Relaxed surfaces of Ti3B4Tl2 (P-3m1)

Miller indices refer to the conventional cell with roughly a = 3.1 Å, c = 14.2 Å. A slab's termination, or an adsorbate's site, needn't be the most stable one. Unless it was free, the lattice is the bulk crystal's, which may come from another functional.

A (0001) slab (4 B, 3 Ti and 2 Tl atoms), relaxed in r2SCAN:
9
Lattice="3.1122 0 0 -1.5561 2.6952 0 0 0 25.7436" pbc="T T F"
Tl 1.556 0.898 7.305
Ti 0 0 9.776
B 1.556 0.898 11.27
B 0 1.797 11.267
Ti 0 0 12.872
B 1.556 0.898 14.477
B 0 1.797 14.474
Ti 0 0 15.968
Tl 0 1.797 18.439
